Relaxed structures: P6/mmm LaGa2(0001) on Cmcm Al2TiO5(011)

6 cells of LaGa2(0001) on 2 of Al2TiO5(011), with [1-100] along [100]; the film is strained by +4.4% and −3.2% in the plane and −0.1% along its normal. The learned potential PET-MAD placed the film on the substrate, for up to three pairs of terminations. DFT then relaxed up to 6 Å on each side of the interface, with the rest of the substrate held and the rest of the film rigid, and the same atoms of each slab alone.

The interface (48 Al, 36 Ga, 18 La, 120 O and 24 Ti atoms), relaxed in r2SCAN+rVV10:
246
Lattice="7.1802 0 0 0 13.4145 0 0 0 46.08" pbc="T T F"
O 1.794 4.045 6.859
O 5.385 4.045 6.859
O 3.587 6.418 7.202
O 7.177 6.418 7.202
Ti 3.589 4.654 7.36
Ti 7.179 4.654 7.36
Al 1.795 2.239 7.589
Al 5.385 2.239 7.589
O 0 2.455 7.607
O 3.59 2.455 7.607
O 1.794 0.435 7.775
O 5.384 0.435 7.775
Al 3.589 7.832 8.276
Al 7.179 7.832 8.276
O 3.589 9.707 8.327
O 7.179 9.707 8.327
O 1.793 8.042 8.555
O 5.383 8.042 8.555
Al 1.794 9.977 8.875
Al 5.384 9.977 8.875
O 3.589 4.511 9.144
O 7.179 4.511 9.144
O 1.795 2.381 9.444
O 5.385 2.381 9.444
Ti 1.794 0.113 9.488
Ti 5.384 0.113 9.488
O 1.794 11.673 9.55
O 5.384 11.673 9.55
Al -0.001 2.61 9.681
Al 3.59 2.61 9.681
O 0 0.663 10.121
O 3.59 0.663 10.121
O 0 7.181 10.133
O 3.59 7.181 10.133
Ti 1.796 7.689 10.672
Ti 5.386 7.689 10.672
O 1.794 9.512 10.669
O 5.384 9.512 10.669
Al 0 5.22 10.806
Al 3.59 5.22 10.806
O 1.795 5.596 11.025
O 5.385 5.596 11.025
O 0 3.41 11.299
O 3.59 3.41 11.299
Al 1.795 11.203 11.437
Al 5.385 11.203 11.437
O 0 11.371 11.848
O 3.59 11.371 11.848
O 1.794 13.104 11.775
O 5.384 13.104 11.775
Al 3.589 13.339 12.177
Al 7.179 13.339 12.177
O 1.795 7.673 12.466
O 5.385 7.673 12.466
O 0 5.478 12.737
O 3.59 5.478 12.737
Al 1.795 5.852 12.983
Al 5.385 5.852 12.983
O 0 1.543 13.063
O 3.59 1.543 13.063
Ti 0 3.376 13.113
Ti 3.59 3.376 13.113
O 1.795 10.405 13.445
O 5.385 10.405 13.445
O 1.795 3.897 13.652
O 5.385 3.897 13.652
Ti 0 10.926 13.984
Ti 3.59 10.926 13.984
O 0 12.759 14.034
O 3.59 12.759 14.034
Al 1.795 8.45 14.114
Al 5.385 8.45 14.114
O 0 8.825 14.36
O 3.59 8.825 14.36
O 1.795 6.629 14.631
O 5.385 6.629 14.631
Al 0 0.966 14.866
Al 3.59 0.966 14.866
O 1.795 1.199 15.248
O 5.385 1.199 15.248
O 0 2.931 15.201
O 3.59 2.931 15.201
Al 1.795 3.164 15.583
Al 5.385 3.164 15.583
O 0 10.915 15.818
O 3.59 10.915 15.818
O 1.795 8.72 16.089
O 5.385 8.72 16.089
Al 0 9.095 16.335
Al 3.59 9.095 16.335
O 1.795 4.785 16.415
O 5.385 4.785 16.415
Ti 1.795 6.619 16.465
Ti 5.385 6.619 16.465
O 0 0.233 16.797
O 3.59 0.233 16.797
O 0 7.14 17.003
O 3.59 7.14 17.003
Ti 1.795 0.754 17.336
Ti 5.385 0.754 17.336
O 1.795 2.587 17.386
O 5.385 2.587 17.386
Al 0 11.693 17.466
Al 3.59 11.693 17.466
O 1.795 12.067 17.711
O 5.385 12.067 17.711
O 0 9.872 17.983
O 3.59 9.872 17.983
Al 1.795 4.209 18.217
Al 5.385 4.209 18.217
O 0 4.442 18.6
O 3.59 4.442 18.6
O 1.795 6.174 18.553
O 5.385 6.174 18.553
Al 0 6.407 18.935
Al 3.59 6.407 18.935
O 1.795 0.744 19.17
O 5.385 0.744 19.17
O 0 11.963 19.441
O 3.59 11.963 19.441
Al 1.795 12.337 19.686
Al 5.385 12.337 19.686
O 0 8.028 19.766
O 3.59 8.028 19.766
Ti 0 9.861 19.816
Ti 3.59 9.861 19.816
O 1.795 3.476 20.149
O 5.385 3.476 20.149
O 1.795 10.383 20.355
O 5.385 10.383 20.355
Ti 0 3.997 20.688
Ti 3.59 3.997 20.688
O 0 5.83 20.738
O 3.59 5.83 20.738
Al 1.795 1.521 20.818
Al 5.385 1.521 20.818
O 0 1.895 21.063
O 3.59 1.895 21.063
O 1.792 13.1 21.329
O 5.384 13.102 21.329
Al 3.586 7.44 21.61
Al 0.019 7.463 21.554
O 0 9.388 21.952
O 3.603 9.37 21.98
O 5.414 7.636 22.086
O 1.786 7.66 22.065
Al 1.796 9.554 22.38
Al 5.396 9.617 22.38
O 3.666 3.967 22.505
O 7.166 4 22.55
O 1.798 1.78 22.796
O 5.391 1.77 22.77
Al -0.001 2.186 22.997
Al 3.601 2.16 23.004
Ti 1.783 13.102 23.134
Ti 5.385 13.128 23.133
O 1.776 11.198 23.151
O 5.405 11.27 23.181
O 3.59 0.168 23.746
O 3.592 6.664 23.694
O 7.169 0.165 23.755
O 0.055 6.638 23.863
Al 3.683 4.706 24.093
Al 0.005 4.705 24.222
Ti 5.402 7.259 24.214
O 5.429 9.121 24.233
O 1.785 9.023 24.348
Ti 1.829 7.172 24.408
O 1.897 4.92 24.451
O 5.385 5.111 24.559
O 7.136 2.828 24.672
O 3.691 2.885 24.653
Al 1.792 10.743 24.899
Al 5.387 10.776 24.949
O 1.777 12.637 25.262
O 5.374 12.678 25.391
O 3.576 10.974 25.513
Al 3.55 12.849 25.511
Al 0.009 12.899 25.539
O 0.014 10.99 25.642
O 5.268 7.271 26.089
O 0.027 4.857 26.244
Al 1.922 4.912 26.235
O 1.902 6.784 26.26
Al 5.463 5.51 26.416
Ti 3.623 2.549 26.474
Ti 7.1 2.643 26.502
O 3.741 4.726 26.547
O 0.043 0.713 26.831
O 3.427 0.675 26.794
O 1.79 3.158 26.861
O 5.363 2.635 27.179
La 4.858 8.175 28.337
La 5.185 0.202 28.485
La 1.117 6.556 28.627
La 1.198 10.848 28.643
La 1.531 1.659 28.847
La 4.819 4.126 29.042
Ga 3.823 10.859 30.163
Ga 0.049 8.643 30.535
Ga 0.21 4.149 30.61
Ga 3.606 6.437 30.638
Ga 0.198 12.998 30.729
Ga 2.545 8.705 30.785
Ga 3.798 1.848 30.881
Ga 2.669 12.966 30.932
Ga 6.263 1.89 30.953
Ga 6.095 6.373 30.996
Ga 6.128 10.844 30.987
Ga 2.545 4.149 31.184
La 1.368 6.453 33.033
La 4.932 8.619 32.983
La 1.404 10.814 32.981
La 5.005 13.063 33.044
La 1.404 1.834 33.089
La 5.014 4.142 33.1
Ga 3.769 1.897 35.255
Ga 6.195 1.894 35.256
Ga 0.179 4.133 35.255
Ga 2.605 4.13 35.256
Ga 3.769 6.368 35.255
Ga 6.195 6.365 35.256
Ga 0.179 8.604 35.255
Ga 2.605 8.601 35.256
Ga 3.769 10.84 35.255
Ga 6.195 10.837 35.256
Ga 0.179 13.075 35.255
Ga 2.605 13.073 35.256
La 1.398 1.895 37.428
La 4.988 4.131 37.428
La 1.398 6.367 37.428
La 4.988 8.602 37.428
La 1.398 10.838 37.428
La 4.988 13.074 37.428
Ga 3.767 1.885 39.336
Ga 6.198 1.885 39.33
Ga 0.177 4.121 39.336
Ga 2.608 4.121 39.33
Ga 3.767 6.357 39.336
Ga 6.198 6.357 39.33
Ga 0.177 8.593 39.336
Ga 2.608 8.593 39.33
Ga 3.767 10.829 39.336
Ga 6.198 10.828 39.33
Ga 0.177 13.064 39.336
Ga 2.608 13.064 39.33

The strained slab of P6/mmm LaGa2(0001) alone (36 Ga and 18 La atoms), relaxed in r2SCAN+rVV10:
54
Lattice="7.1802 0 0 0 13.4145 0 0 0 24" pbc="T T F"
La 1.437 1.862 6.653
La 5.031 4.1 6.653
La 1.437 6.337 6.653
La 5.029 8.571 6.652
La 1.438 10.808 6.653
La 5.03 13.043 6.653
Ga 3.842 1.865 8.536
Ga 0.253 4.101 8.536
Ga 3.842 6.337 8.534
Ga 0.252 8.572 8.537
Ga 3.842 10.808 8.537
Ga 0.252 13.044 8.538
Ga 6.28 1.866 8.816
Ga 2.69 4.101 8.816
Ga 6.28 6.337 8.818
Ga 2.69 8.572 8.816
Ga 6.279 10.808 8.815
Ga 2.69 13.044 8.815
La 1.482 1.865 10.957
La 5.072 4.101 10.958
La 1.482 6.336 10.957
La 5.072 8.572 10.957
La 1.482 10.808 10.957
La 5.072 13.044 10.958
Ga 3.853 1.866 13.16
Ga 6.278 1.863 13.161
Ga 0.263 4.102 13.16
Ga 2.688 4.099 13.161
Ga 3.853 6.338 13.16
Ga 6.278 6.335 13.161
Ga 0.263 8.573 13.16
Ga 2.688 8.57 13.161
Ga 3.853 10.809 13.16
Ga 6.278 10.806 13.161
Ga 0.263 13.045 13.16
Ga 2.688 13.042 13.161
La 1.482 1.865 15.333
La 5.072 4.1 15.333
La 1.482 6.336 15.333
La 5.072 8.572 15.333
La 1.482 10.808 15.333
La 5.072 13.043 15.333
Ga 3.851 1.855 17.241
Ga 6.281 1.855 17.234
Ga 0.261 4.091 17.241
Ga 2.691 4.09 17.234
Ga 3.851 6.326 17.241
Ga 6.281 6.326 17.234
Ga 0.261 8.562 17.241
Ga 2.691 8.562 17.234
Ga 3.851 10.798 17.241
Ga 6.281 10.798 17.234
Ga 0.261 13.034 17.241
Ga 2.691 13.034 17.234

The interface (48 Al, 36 Ga, 18 La, 120 O and 24 Ti atoms), relaxed in r2SCAN+rVV10:
246
Lattice="7.1802 0 0 0 13.4145 0 0 0 46.08" pbc="T T F"
O 1.794 4.045 6.713
O 5.385 4.045 6.713
O 3.587 6.418 7.055
O 7.177 6.418 7.055
Ti 3.589 4.654 7.213
Ti 7.179 4.654 7.213
Al 1.795 2.239 7.442
Al 5.385 2.239 7.442
O 0 2.455 7.46
O 3.59 2.455 7.46
O 1.794 0.435 7.628
O 5.384 0.435 7.628
Al 3.589 7.832 8.129
Al 7.179 7.832 8.129
O 3.589 9.707 8.18
O 7.179 9.707 8.18
O 1.793 8.042 8.408
O 5.383 8.042 8.408
Al 1.794 9.977 8.728
Al 5.384 9.977 8.728
O 3.589 4.511 8.997
O 7.179 4.511 8.997
Ti 1.794 0.113 9.341
Ti 5.384 0.113 9.341
O 1.795 2.381 9.297
O 5.385 2.381 9.297
O 1.794 11.673 9.404
O 5.384 11.673 9.404
Al -0.001 2.61 9.534
Al 3.59 2.61 9.534
O 0 0.663 9.974
O 3.59 0.663 9.974
O 0 7.181 9.986
O 3.59 7.181 9.986
Ti 1.796 7.689 10.525
Ti 5.386 7.689 10.525
O 1.794 9.512 10.522
O 5.384 9.512 10.522
Al 0 5.22 10.659
Al 3.59 5.22 10.659
O 1.795 5.596 10.878
O 5.385 5.596 10.878
O 0 3.41 11.152
O 3.59 3.41 11.152
Al 1.795 11.203 11.29
Al 5.385 11.203 11.29
O 1.794 13.104 11.628
O 5.384 13.104 11.628
O 0 11.371 11.701
O 3.59 11.371 11.701
Al 3.589 13.339 12.031
Al 7.179 13.339 12.031
O 1.795 7.673 12.319
O 5.385 7.673 12.319
O 0 5.478 12.591
O 3.59 5.478 12.591
Al 1.795 5.852 12.836
Al 5.385 5.852 12.836
O 0 1.543 12.916
O 3.59 1.543 12.916
Ti 0 3.376 12.966
Ti 3.59 3.376 12.966
O 1.795 10.405 13.298
O 5.385 10.405 13.298
O 1.795 3.897 13.505
O 5.385 3.897 13.505
Ti 0 10.926 13.837
Ti 3.59 10.926 13.837
O 0 12.759 13.887
O 3.59 12.759 13.887
Al 1.795 8.45 13.967
Al 5.385 8.45 13.967
O 0 8.825 14.213
O 3.59 8.825 14.213
O 1.795 6.629 14.484
O 5.385 6.629 14.484
Al 0 0.966 14.719
Al 3.59 0.966 14.719
O 1.795 1.199 15.101
O 5.385 1.199 15.101
O 0 2.931 15.054
O 3.59 2.931 15.054
Al 1.795 3.164 15.436
Al 5.385 3.164 15.436
O 0 10.915 15.671
O 3.59 10.915 15.671
O 1.795 8.72 15.942
O 5.385 8.72 15.942
Al 0 9.095 16.188
Al 3.59 9.095 16.188
O 1.795 4.785 16.268
O 5.385 4.785 16.268
Ti 1.795 6.619 16.318
Ti 5.385 6.619 16.318
O 0 0.233 16.65
O 3.59 0.233 16.65
O 0 7.14 16.857
O 3.59 7.14 16.857
Ti 1.795 0.754 17.189
Ti 5.385 0.754 17.189
O 1.795 2.587 17.239
O 5.385 2.587 17.239
Al 0 11.693 17.319
Al 3.59 11.693 17.319
O 1.795 12.067 17.564
O 5.385 12.067 17.564
O 0 9.872 17.836
O 3.59 9.872 17.836
Al 1.795 4.209 18.07
Al 5.385 4.209 18.07
O 1.795 6.174 18.406
O 5.385 6.174 18.406
O 0 4.442 18.453
O 3.59 4.442 18.453
Al 0 6.407 18.788
Al 3.59 6.407 18.788
O 1.795 0.744 19.023
O 5.385 0.744 19.023
O 0 11.963 19.294
O 3.59 11.963 19.294
Al 1.795 12.337 19.54
Al 5.385 12.337 19.54
O 0 8.028 19.62
O 3.59 8.028 19.62
Ti 0 9.861 19.669
Ti 3.59 9.861 19.669
O 1.795 3.476 20.002
O 5.385 3.476 20.002
O 1.795 10.383 20.209
O 5.385 10.383 20.209
Ti 0 3.997 20.541
Ti 3.59 3.997 20.541
O 0 5.83 20.591
O 3.59 5.83 20.591
Al 1.795 1.521 20.671
Al 5.385 1.521 20.671
O 0 1.895 20.916
O 3.59 1.895 20.916
O 1.796 13.112 21.181
O 5.389 13.108 21.182
Al 7.174 7.456 21.446
Al 3.582 7.449 21.477
O 3.59 9.398 21.809
O 7.177 9.411 21.8
O 1.775 7.673 21.871
O 5.389 7.67 21.881
Al 1.792 9.578 22.222
Al 5.385 9.585 22.223
O 3.573 3.957 22.347
O 0.001 3.99 22.387
O 1.794 1.783 22.645
O 5.384 1.78 22.63
Al 3.591 2.148 22.871
Al 7.177 2.171 22.865
O 1.801 11.262 22.977
O 5.391 11.267 22.989
Ti 1.797 13.095 22.989
Ti 5.4 13.1 22.99
O 0.01 0.187 23.545
O 3.598 0.203 23.546
O 3.575 6.703 23.501
O 7.16 6.666 23.6
Al 3.564 4.785 23.893
Al 7.161 4.734 24.063
O 1.79 9.096 24.089
O 5.394 9.097 24.095
Ti 1.773 7.246 24.186
Ti 5.371 7.254 24.174
O 1.83 5.013 24.338
O 5.305 5.014 24.32
O 3.607 2.926 24.519
O 7.117 2.852 24.531
Al 1.805 10.776 24.778
Al 5.401 10.781 24.788
O 1.814 12.698 25.099
O 5.406 12.738 25.111
O 0.008 11.034 25.295
O 3.608 11.034 25.276
Al 0.022 12.891 25.409
Al 3.607 12.885 25.375
O 1.782 7.011 25.908
O 5.315 7.006 25.913
O 7.137 4.929 26.033
Al 1.752 5.213 26.228
Al 5.365 5.204 26.173
Ti 0 2.674 26.344
Ti 3.512 2.721 26.305
O 3.576 4.946 26.444
O 0.135 0.877 26.521
O 3.569 0.885 26.472
O 1.761 3.284 26.605
O 5.345 3.26 26.751
Ga 3.546 0.668 28.537
Ga 0.996 0.714 28.662
Ga 3.526 5.216 28.654
Ga 4.743 7.474 28.716
Ga 3.55 9.686 28.693
Ga 4.732 11.841 28.721
Ga 4.849 2.978 28.784
Ga 1.138 9.659 28.805
Ga 7.11 11.851 28.841
Ga 7.168 7.41 28.851
Ga 1.119 5.186 29.101
Ga 0.01 2.939 29.373
La 2.352 11.918 30.688
La 5.885 0.615 30.809
La 2.498 2.893 30.766
La 5.869 5.264 30.809
La 2.383 7.499 30.758
La 5.919 9.658 30.761
Ga 1.136 0.717 33.038
Ga 3.562 0.714 33.04
Ga 4.726 2.953 33.038
Ga 7.152 2.95 33.04
Ga 1.136 5.189 33.038
Ga 3.562 5.186 33.04
Ga 4.726 7.424 33.038
Ga 7.152 7.422 33.04
Ga 1.136 9.66 33.038
Ga 3.562 9.657 33.04
Ga 4.726 11.896 33.038
Ga 7.152 11.893 33.04
La 5.945 0.716 35.183
La 2.355 2.952 35.183
La 5.945 5.187 35.183
La 2.355 7.423 35.183
La 5.945 9.659 35.183
La 2.355 11.895 35.183
Ga 1.134 0.711 37.482
Ga 3.564 0.711 37.523
Ga 4.724 2.947 37.482
Ga 7.154 2.946 37.523
Ga 1.134 5.183 37.482
Ga 3.564 5.182 37.523
Ga 4.724 7.419 37.482
Ga 7.154 7.418 37.523
Ga 1.134 9.654 37.482
Ga 3.564 9.653 37.523
Ga 4.724 11.89 37.482
Ga 7.154 11.889 37.523
La 5.944 0.716 39.419
La 2.354 2.952 39.419
La 5.944 5.188 39.419
La 2.354 7.424 39.419
La 5.944 9.659 39.419
La 2.354 11.895 39.419

The strained slab of P6/mmm LaGa2(0001) alone (36 Ga and 18 La atoms), relaxed in r2SCAN+rVV10:
54
Lattice="7.1802 0 0 0 13.4145 0 0 0 24" pbc="T T F"
Ga 1.095 0.676 6.65
Ga 3.521 0.676 6.649
Ga 4.685 2.912 6.65
Ga 7.111 2.912 6.649
Ga 1.095 5.147 6.65
Ga 3.521 5.147 6.649
Ga 4.685 7.383 6.65
Ga 7.111 7.383 6.649
Ga 1.095 9.619 6.65
Ga 3.521 9.619 6.649
Ga 4.685 11.855 6.65
Ga 7.111 11.855 6.649
La 5.898 0.676 8.571
La 2.308 2.912 8.571
La 5.898 5.148 8.571
La 2.308 7.384 8.571
La 5.898 9.619 8.571
La 2.308 11.855 8.571
Ga 1.094 0.678 10.867
Ga 3.519 0.675 10.868
Ga 4.684 2.914 10.867
Ga 7.11 2.911 10.868
Ga 1.094 5.149 10.867
Ga 3.519 5.147 10.868
Ga 4.684 7.385 10.867
Ga 7.11 7.382 10.868
Ga 1.094 9.621 10.867
Ga 3.519 9.618 10.868
Ga 4.684 11.857 10.867
Ga 7.11 11.854 10.868
La 5.903 0.677 13.012
La 2.312 2.913 13.012
La 5.903 5.148 13.012
La 2.312 7.384 13.012
La 5.903 9.62 13.012
La 2.312 11.856 13.012
Ga 1.092 0.672 15.31
Ga 4.682 2.908 15.31
Ga 1.092 5.144 15.31
Ga 4.682 7.379 15.31
Ga 1.092 9.615 15.31
Ga 4.682 11.851 15.31
Ga 3.522 0.671 15.351
Ga 7.112 2.907 15.351
Ga 3.522 5.143 15.351
Ga 7.112 7.379 15.351
Ga 3.522 9.614 15.351
Ga 7.112 11.85 15.351
La 5.902 0.677 17.247
La 2.312 2.913 17.247
La 5.902 5.149 17.247
La 2.312 7.385 17.247
La 5.902 9.62 17.247
La 2.312 11.856 17.247
